Relaxed point defects in Cd3BeTe4 (P-43m)

Each is one defect in a periodic cell, named by the atoms that it adds and removes. Nearby atoms may have rearranged, and its site needn't be the most stable one. Unless it was free, the lattice is the bulk crystal's, which may come from another functional.

One interstitial Cd atom (Be12Cd37Te48, charge +2), relaxed in r2SCAN+rVV10:
97
Lattice="6.293 12.5861 6.293 6.293 6.293 -12.5861 -6.293 12.5861 -6.293" pbc="T T T"
Te 1.343 20.409 -17.379
Cd 3.162 18.915 -15.604
Te 4.818 13.976 -13.96
Te 1.418 17.446 -14.015
Te 4.851 26.626 -13.993
Be 6.303 12.58 -12.551
Cd 3.154 15.766 -12.571
Be 0.012 18.909 -12.587
Be 6.296 18.885 -12.567
Cd 3.161 22.035 -12.546
Te 4.838 11.154 -11.158
Te 1.444 14.015 -11.166
Te -1.487 17.509 -11.204
Te 1.431 20.327 -11.153
Te 4.86 17.468 -11.147
Te 4.867 23.769 -11.146
Te 7.691 26.624 -11.133
Cd 0.139 15.92 -9.628
Cd 6.253 28.363 -9.451
Cd 0.018 9.489 -9.442
Cd 3.172 12.635 -9.428
Cd 6.3 15.759 -9.435
Cd 3.16 18.922 -9.439
Cd 9.412 18.918 -9.438
Cd 0.016 22.046 -9.433
Cd 6.294 22.044 -9.449
Cd 3.154 25.209 -9.448
Cd 6.155 9.636 -9.244
Te -1.338 14.106 -7.791
Te 4.85 7.72 -7.732
Te 1.47 11.173 -7.731
Te 7.79 11.218 -7.675
Te 4.893 14.034 -7.72
Te 1.459 17.449 -7.73
Te 7.715 17.481 -7.734
Te 4.874 20.336 -7.733
Te 11.134 20.349 -7.739
Te 1.445 23.771 -7.737
Te 7.721 23.762 -7.739
Te 4.87 26.628 -7.732
Cd 3.178 9.469 -6.283
Cd -3.152 12.563 -6.295
Be 0.108 12.593 -6.276
Be 6.312 12.618 -6.263
Cd 3.182 15.739 -6.298
Cd 9.405 15.763 -6.305
Cd -3.145 15.871 -6.297
Be 0.002 18.874 -6.327
Be 6.279 18.895 -6.29
Be 12.481 18.894 -6.31
Cd 9.406 22.04 -6.305
Cd 3.162 22.063 -6.337
Be 6.294 25.191 -6.317
Te 1.441 7.748 -4.889
Te 4.883 11.173 -4.853
Te 1.454 14.052 -4.851
Te 4.859 17.464 -4.857
Te 11.112 17.476 -4.866
Te 1.483 20.285 -4.936
Te 7.696 20.344 -4.869
Te 4.87 23.755 -4.875
Te -1.333 11.081 -4.763
Te 7.729 14.058 -4.843
Te -1.412 17.482 -4.836
Cd -0.162 21.84 -3.354
Cd 3.129 25.212 -3.278
Cd 3.183 12.623 -3.157
Cd 3.154 18.894 -3.15
Cd 9.4 18.922 -3.163
Cd 3.151 6.349 -3.139
Cd 0.03 15.767 -3.139
Cd 6.288 15.758 -3.141
Cd 0.16 9.262 -2.944
Te 1.414 4.895 -1.466
Te 4.89 20.327 -1.465
Te 1.327 23.676 -1.542
Te 4.871 7.75 -1.431
Te 1.457 11.199 -1.438
Te 4.869 14.043 -1.426
Te -1.394 14.068 -1.41
Te 1.451 17.48 -1.434
Te 7.719 17.479 -1.444
Cd 3.152 9.461 -0.001
Be 6.303 12.596 -0.02
Cd 3.147 15.745 -0.009
Cd 9.432 15.747 -0.048
Be 0.005 18.877 -0.004
Be 6.287 18.881 0
Cd 3.142 21.911 -0.012
Te 1.431 7.754 1.429
Te 4.845 11.199 1.431
Te 1.429 14.045 1.42
Te 7.694 14.078 1.404
Te 4.84 17.478 1.42
Cd 3.148 6.347 3.136
Cd 6.259 15.77 3.132
Cd 3.134 18.894 3.132

Te in place of one Cd atom (Be12Cd35Te49, charge +2), relaxed in r2SCAN+rVV10:
96
Lattice="6.293 12.5861 6.293 6.293 6.293 -12.5861 -6.293 12.5861 -6.293" pbc="T T T"
Te 4.869 13.997 -14.003
Te 1.438 17.424 -14.029
Te 4.868 26.609 -14
Cd 3.172 15.735 -12.577
Be 6.302 18.868 -12.574
Be 0.078 18.815 -12.526
Cd 3.207 21.961 -12.517
Te 4.784 11.247 -11.245
Te 1.432 14.028 -11.171
Te -1.434 17.44 -11.151
Te 4.854 17.459 -11.146
Te 1.43 20.312 -11.129
Te 4.852 23.75 -11.138
Te 6.288 9.418 -9.426
Cd 3.091 12.666 -9.379
Cd 0.011 15.726 -9.425
Cd 6.291 15.759 -9.436
Cd 3.163 18.89 -9.415
Cd 0.003 22.026 -9.405
Cd 6.293 22.016 -9.442
Cd 3.14 25.183 -9.422
Cd 6.291 28.286 -9.442
Te 1.4 11.156 -7.741
Te -1.445 14.004 -7.729
Te 4.86 14.043 -7.716
Te 1.435 17.451 -7.731
Te 7.729 17.457 -7.73
Te 4.873 20.317 -7.716
Te 1.441 23.739 -7.723
Te 7.731 23.75 -7.744
Te 4.868 26.595 -7.719
Te 4.768 7.631 -7.605
Te 7.802 11.244 -7.636
Cd -3.083 15.808 -6.362
Cd 9.384 21.964 -6.365
Be -0.007 12.587 -6.281
Cd 9.416 15.728 -6.308
Cd 3.134 15.75 -6.275
Be 12.508 18.817 -6.344
Be 0.015 18.879 -6.291
Be 6.284 18.864 -6.294
Cd 3.149 22.022 -6.297
Be 6.292 25.154 -6.289
Cd 3.153 28.3 -6.293
Cd 3.076 9.518 -6.22
Be 6.209 12.623 -6.236
Te -4.775 13.926 -4.971
Te 1.424 7.718 -4.859
Te -1.442 11.133 -4.869
Te 1.428 14.016 -4.867
Te 7.718 14.004 -4.869
Te 4.86 17.444 -4.852
Te 11.141 17.421 -4.854
Te 1.439 20.314 -4.863
Te 7.698 20.321 -4.859
Te 4.85 23.742 -4.863
Te 4.848 11.155 -4.819
Te -1.407 17.444 -4.846
Cd -3.14 6.302 -3.165
Cd 9.379 18.83 -3.205
Cd 3.149 18.891 -3.15
Cd -0.008 22.014 -3.161
Cd 3.135 25.177 -3.166
Cd 3.17 6.325 -3.15
Cd 0.008 9.442 -3.141
Cd -3.086 12.537 -3.091
Cd 3.128 12.619 -3.122
Cd 0.039 15.735 -3.14
Cd 6.276 15.732 -3.139
Cd 6.252 22.023 -3.149
Te 1.439 4.858 -1.474
Te 4.865 7.725 -1.415
Te 1.429 11.15 -1.43
Te -1.401 14.024 -1.435
Te 4.869 14.014 -1.425
Te 7.736 17.434 -1.428
Te 1.447 17.453 -1.437
Te 4.862 20.305 -1.43
Te 1.428 23.744 -1.436
Be 0.09 6.328 -0.045
Cd 3.166 9.461 -0.006
Be 6.299 12.574 0
Cd 3.151 15.733 -0.01
Be 0.007 18.857 -0.001
Be 6.29 18.87 -0.008
Cd 3.136 22.009 -0.016
Te 1.434 7.753 1.43
Te 4.865 11.16 1.44
Te 1.43 14.03 1.418
Te 7.72 14.02 1.424
Te 4.858 17.451 1.422
Te 1.428 20.306 1.423
Cd 3.207 6.374 3.087
Cd 3.127 12.588 3.121
Cd 6.28 15.729 3.114
Te 4.858 14.012 4.835

One interstitial Be atom (Be13Cd36Te48, charge +2), relaxed in r2SCAN+rVV10:
97
Lattice="6.293 12.5861 6.293 6.293 6.293 -12.5861 -6.293 12.5861 -6.293" pbc="T T T"
Cd 3.144 18.867 -15.525
Te 4.815 13.982 -13.964
Te 1.395 17.38 -13.975
Te 4.897 20.329 -13.967
Be 6.303 12.572 -12.556
Be 6.295 18.847 -12.552
Be 0.003 18.86 -12.557
Cd 3.129 15.709 -12.512
Cd 3.147 22.009 -12.535
Te 4.877 11.106 -11.154
Te -1.491 17.462 -11.151
Te 1.409 13.969 -11.105
Te 4.851 17.431 -11.129
Te 1.428 20.287 -11.137
Te 4.862 23.731 -11.134
Te 7.696 26.564 -11.11
Cd 0.036 15.8 -9.507
Cd 0.037 9.427 -9.439
Cd 3.187 12.568 -9.422
Cd 9.459 12.65 -9.417
Cd 6.295 15.721 -9.426
Cd 3.13 18.858 -9.418
Cd 9.42 18.884 -9.42
Cd 0.008 22.011 -9.425
Cd 6.286 21.999 -9.436
Cd 9.445 25.138 -9.431
Cd 3.145 25.171 -9.439
Cd 6.251 28.3 -9.435
Cd 6.275 9.5 -9.347
Te 4.888 7.688 -7.744
Te 1.456 11.133 -7.725
Te 7.788 11.166 -7.706
Te -1.51 13.951 -7.656
Te 4.885 13.996 -7.716
Te 1.419 17.403 -7.696
Te 7.723 17.436 -7.725
Te 4.866 20.275 -7.729
Te 11.16 20.295 -7.717
Te 1.44 23.732 -7.729
Te 7.73 23.714 -7.728
Te 4.861 26.577 -7.712
Cd 3.197 9.432 -6.306
Be -3.122 12.56 -6.273
Be 0.086 12.557 -6.275
Be 6.308 12.567 -6.279
Cd 3.174 15.701 -6.287
Cd 9.416 15.729 -6.289
Cd -3.143 15.917 -6.287
Be -0.002 18.869 -6.285
Be 6.29 18.85 -6.286
Be 12.52 18.857 -6.283
Cd 3.155 22.005 -6.342
Cd 9.432 22.002 -6.3
Be 6.301 25.141 -6.302
Cd 3.15 28.305 -6.324
Te 1.422 7.751 -4.891
Te 4.881 11.134 -4.854
Te -1.514 11.182 -4.889
Te -4.766 13.954 -4.905
Te 7.731 14.008 -4.855
Te 4.865 17.418 -4.855
Te 11.14 17.432 -4.853
Te 1.472 20.289 -4.883
Te 7.725 20.297 -4.871
Te 4.888 23.681 -4.887
Te 1.444 14.004 -4.848
Te -1.402 17.47 -4.798
Cd 3.159 25.174 -3.33
Cd 3.178 12.581 -3.152
Cd 3.154 18.845 -3.155
Cd 9.424 18.877 -3.155
Cd -0.032 21.945 -3.218
Cd 3.136 6.357 -3.139
Cd 0.032 15.715 -3.128
Cd 6.294 15.708 -3.14
Cd 0.068 9.323 -3.023
Te 1.403 4.887 -1.475
Te 4.905 20.264 -1.469
Te 4.865 7.727 -1.41
Te 1.44 11.161 -1.439
Te 4.867 13.998 -1.422
Te 1.454 17.435 -1.428
Te 7.732 17.435 -1.442
Te -1.393 20.337 -1.392
Te 1.539 23.779 -1.377
Cd 3.158 9.448 0.019
Be 6.299 12.559 -0.009
Cd 3.15 15.705 0
Be 0.008 18.836 0.009
Be 6.302 18.838 0.005
Cd 3.161 21.82 0.007
Te 1.438 7.729 1.437
Te 1.435 14.002 1.435
Te 7.694 14.045 1.406
Te 4.852 17.433 1.429
Te 4.872 11.167 1.469
Cd 6.262 15.72 3.149

Te in place of one Be atom (Be11Cd36Te49, charge +2), relaxed in r2SCAN+rVV10:
96
Lattice="6.293 12.5861 6.293 6.293 6.293 -12.5861 -6.293 12.5861 -6.293" pbc="T T T"
Te 1.699 20.575 -17.169
Cd 0.096 15.598 -15.592
Cd 3.287 18.777 -15.586
Te 1.441 17.434 -13.994
Be 0.005 12.587 -12.577
Be 6.294 12.58 -12.582
Cd 3.166 15.708 -12.552
Be 0 18.867 -12.561
Cd 3.141 22.026 -12.558
Cd 3.017 9.57 -12.503
Te 1.43 14.011 -11.152
Te 4.859 17.447 -11.153
Te 1.426 20.312 -11.157
Te 4.853 11.16 -11.143
Te -1.436 17.441 -11.139
Te 4.85 23.756 -11.149
Cd -3.016 12.688 -9.557
Cd 6.255 15.703 -9.455
Cd 3.144 18.881 -9.455
Cd 0.019 9.456 -9.437
Cd 3.139 12.611 -9.423
Cd 0.02 15.736 -9.446
Cd 6.263 22.026 -9.446
Cd 3.133 25.168 -9.439
Cd 3.024 6.393 -9.321
Cd 6.2 9.57 -9.295
Te 7.686 23.782 -7.773
Te 4.864 7.716 -7.705
Te 1.443 11.15 -7.726
Te 7.755 11.203 -7.675
Te -1.409 14.013 -7.714
Te 4.858 14.012 -7.715
Te 1.448 17.435 -7.748
Te 7.702 17.436 -7.744
Te 4.867 20.299 -7.741
Te 1.428 23.732 -7.735
Te 4.818 26.567 -7.677
Cd 9.297 15.594 -6.401
Cd -3.011 15.858 -6.376
Cd 3.15 3.161 -6.276
Be 0.011 6.293 -6.29
Cd 3.138 9.442 -6.273
Be 0.025 12.576 -6.284
Be 6.256 12.577 -6.267
Cd 3.141 15.728 -6.303
Be 0.025 18.867 -6.331
Be 6.272 18.864 -6.301
Cd 3.157 22.026 -6.336
Cd -3.001 9.305 -6.199
Te 1.433 7.719 -4.861
Te 1.435 14.019 -4.86
Te 4.852 17.438 -4.869
Te 1.475 20.278 -4.923
Te 7.713 20.305 -4.879
Te 4.891 23.703 -4.897
Te -1.411 11.143 -4.847
Te 4.839 11.143 -4.847
Te 7.669 13.991 -4.822
Te -1.382 17.494 -4.832
Te 10.887 17.175 -4.602
Cd 0.093 3.279 -3.279
Cd -0.091 21.888 -3.291
Cd 3.16 6.319 -3.151
Cd 6.284 9.437 -3.151
Cd 0.028 15.734 -3.152
Cd 3.151 18.874 -3.161
Cd -3.127 6.308 -3.132
Cd 0.035 9.418 -3.125
Cd 3.139 12.588 -3.143
Cd 6.253 15.735 -3.14
Te 1.705 23.465 -1.707
Te 4.915 20.273 -1.477
Te 1.441 4.867 -1.436
Te -1.423 7.721 -1.424
Te 4.873 7.719 -1.436
Te 1.437 11.155 -1.433
Te 4.855 14.007 -1.426
Te -1.39 14.061 -1.391
Te 7.692 17.41 -1.405
Te 1.44 17.463 -1.445
Te -1.426 20.298 -1.434
Cd 3.134 9.409 -0.038
Be 0.001 12.566 0
Be 6.292 12.571 -0.017
Cd 3.145 15.732 -0.036
Be 0.002 18.857 0
Te 1.426 7.722 1.426
Te 4.849 11.138 1.408
Te 7.716 14.009 1.423
Te 1.39 14.058 1.386
Te 4.817 17.486 1.391
Te 1.43 20.305 1.428
Cd 3.007 12.483 3
Cd 3.131 6.298 3.129
Te 4.585 14.285 4.578
Te 6.292 12.586 6.288

One Be vacancy (Be11Cd36Te48, charge -2), relaxed in r2SCAN+rVV10:
95
Lattice="6.293 12.5861 6.293 6.293 6.293 -12.5861 -6.293 12.5861 -6.293" pbc="T T T"
Te 1.434 17.447 -14.055
Cd 3.131 15.74 -12.621
Be -0.002 18.861 -12.61
Cd 3.151 22.033 -12.601
Te 4.857 11.126 -11.153
Te 1.435 14.021 -11.159
Te -1.44 17.441 -11.153
Te 4.859 17.427 -11.153
Te 1.432 20.312 -11.169
Te 4.855 23.743 -11.147
Cd 6.386 9.407 -9.472
Cd 3.157 12.571 -9.458
Cd 6.199 28.345 -9.474
Cd -0.035 15.703 -9.434
Cd 6.322 15.739 -9.42
Cd 3.158 18.898 -9.449
Cd 0.005 22.023 -9.441
Cd 6.305 22.031 -9.441
Cd 3.149 25.195 -9.433
Te 4.869 7.717 -7.752
Te 1.438 17.435 -7.754
Te 1.434 11.149 -7.734
Te 7.721 11.169 -7.722
Te -1.459 14.009 -7.719
Te 4.859 14.012 -7.725
Te 7.762 17.444 -7.73
Te 4.878 20.306 -7.726
Te 1.438 23.736 -7.727
Te 7.732 23.751 -7.731
Te 4.87 26.598 -7.706
Cd 9.477 21.988 -6.393
Cd 3.153 9.41 -6.328
Be -0.024 12.568 -6.295
Be 6.285 12.573 -6.277
Cd 3.146 15.73 -6.29
Be 0.016 18.865 -6.301
Be 6.326 18.864 -6.292
Cd 3.165 22.029 -6.289
Be 6.297 25.157 -6.294
Cd 3.13 28.294 -6.278
Cd -3.179 15.7 -6.202
Cd 9.475 15.757 -6.203
Te 1.428 7.728 -4.859
Te 4.833 11.142 -4.855
Te -1.468 11.154 -4.86
Te -4.895 13.995 -4.897
Te 1.418 14.019 -4.863
Te 7.706 14.012 -4.857
Te 4.861 17.443 -4.856
Te -1.428 17.461 -4.865
Te 11.17 17.465 -4.88
Te 1.437 20.305 -4.882
Te 7.755 20.306 -4.871
Te 4.877 23.74 -4.856
Cd -0.034 9.447 -3.164
Cd -3.186 12.693 -3.185
Cd 9.471 18.793 -3.182
Cd 6.312 22.001 -3.165
Cd 3.128 6.278 -3.137
Cd 3.137 12.605 -3.135
Cd -0.012 15.741 -3.143
Cd 6.299 15.736 -3.13
Cd -3.131 18.906 -3.131
Cd 3.154 18.902 -3.145
Cd 0.093 22.05 -3.113
Cd 3.111 25.086 -3.117
Te 1.434 4.833 -1.438
Te -1.429 7.717 -1.43
Te 4.863 7.718 -1.436
Te 1.433 11.134 -1.436
Te -1.42 14.009 -1.423
Te 4.862 14.014 -1.416
Te 7.731 17.448 -1.418
Te 1.44 17.451 -1.439
Te -1.426 20.332 -1.428
Te 4.883 20.305 -1.426
Te 1.414 23.759 -1.417
Cd 3.114 22.052 -0.097
Be 0.002 6.26 0.002
Cd 3.167 9.446 0.026
Be 0.004 12.573 0.003
Be 6.295 12.57 0.032
Cd 3.146 15.738 0.011
Be 0.002 18.893 0.002
Be 6.293 18.864 0.004
Te 1.432 7.721 1.43
Te 1.425 14.011 1.423
Te 4.856 17.458 1.438
Te 1.426 20.339 1.424
Te 4.858 11.15 1.467
Te 7.718 14.013 1.459
Cd 3.129 18.909 3.128
Cd 3.189 12.693 3.187
Cd 6.197 15.695 3.181
Te 4.901 13.987 4.898

One Cd vacancy (Be12Cd35Te48, charge -2), relaxed in r2SCAN+rVV10:
95
Lattice="6.293 12.5861 6.293 6.293 6.293 -12.5861 -6.293 12.5861 -6.293" pbc="T T T"
Te 1.203 20.431 -17.337
Cd 3.033 18.987 -15.844
Cd 3.137 12.603 -15.718
Cd 0.001 15.764 -15.73
Te 1.452 17.456 -14.029
Te 4.784 20.313 -14.02
Te 4.831 26.57 -14.028
Cd 3.022 22.128 -12.698
Be 0.02 12.572 -12.578
Cd -3.144 15.733 -12.588
Cd 3.13 15.722 -12.602
Be -0.053 18.899 -12.625
Be 6.242 18.885 -12.603
Be 6.277 25.158 -12.583
Cd 3.271 9.54 -12.477
Be 6.244 12.526 -12.537
Te 1.44 20.313 -11.173
Te 7.697 20.315 -11.164
Te 4.829 23.715 -11.173
Te 7.715 26.604 -11.156
Te 1.455 13.989 -11.132
Te -1.431 17.432 -11.14
Te 4.838 17.44 -11.14
Te 5.095 11.022 -11.014
Cd 3.271 12.493 -9.541
Cd 0.068 9.434 -9.431
Cd -3.134 12.598 -9.425
Cd 0.003 15.707 -9.43
Cd 6.286 15.706 -9.437
Cd 3.136 18.914 -9.432
Cd 9.432 18.919 -9.428
Cd 6.285 22.045 -9.433
Cd 3.157 25.189 -9.446
Cd 3.275 6.41 -9.339
Cd 9.308 12.499 -9.336
Te 7.487 11.028 -7.86
Te 5.106 7.843 -7.84
Te 1.51 11.149 -7.731
Te -1.433 14.02 -7.692
Te 4.852 14.007 -7.72
Te 7.731 17.439 -7.73
Te 1.423 17.452 -7.719
Te 4.877 20.311 -7.705
Te 11.148 20.307 -7.704
Te 1.437 23.735 -7.735
Te 7.752 23.716 -7.704
Te 4.878 26.6 -7.721
Cd 3.27 9.33 -6.401
Be 0.017 6.277 -6.28
Cd -3.135 9.443 -6.288
Be 6.345 12.529 -6.333
Be -6.23 12.609 -6.25
Be 0.029 12.552 -6.311
Cd 3.157 15.733 -6.301
Cd 9.457 15.731 -6.279
Be -0.048 18.848 -6.273
Be 6.334 18.885 -6.264
Cd 3.146 22.027 -6.281
Cd -3.259 15.62 -6.204
Te 1.451 7.747 -4.888
Te 4.84 11.15 -4.866
Te -1.447 11.18 -4.851
Te 1.419 14.036 -4.858
Te 7.724 14.017 -4.866
Te -1.523 17.446 -4.854
Te 11.142 17.457 -4.855
Te 1.41 20.307 -4.863
Te 7.795 20.314 -4.856
Te 4.864 17.455 -4.846
Te 4.871 23.728 -4.839
Cd 3.134 6.294 -3.155
Cd -0.013 9.436 -3.166
Cd 6.29 9.433 -3.181
Cd 3.147 12.596 -3.157
Cd -0.084 15.728 -3.155
Cd -0.001 3.143 -3.105
Cd 6.323 15.743 -3.138
Cd 3.143 18.903 -3.136
Cd -0.032 22.01 -3.133
Te 1.415 17.435 -1.456
Te 1.453 4.858 -1.427
Te -1.421 7.72 -1.428
Te 4.856 7.734 -1.436
Te 1.414 11.167 -1.444
Te 4.867 14.024 -1.427
Te 7.761 17.475 -1.448
Te 4.879 20.313 -1.427
Te 1.434 23.722 -1.446
Cd 3.122 9.44 -0.001
Be 6.297 12.573 0.009
Cd 3.134 15.739 -0.001
Te 1.434 7.72 1.433
Te 4.84 11.156 1.439
Te 7.724 14.021 1.439
Te 4.854 17.44 1.448
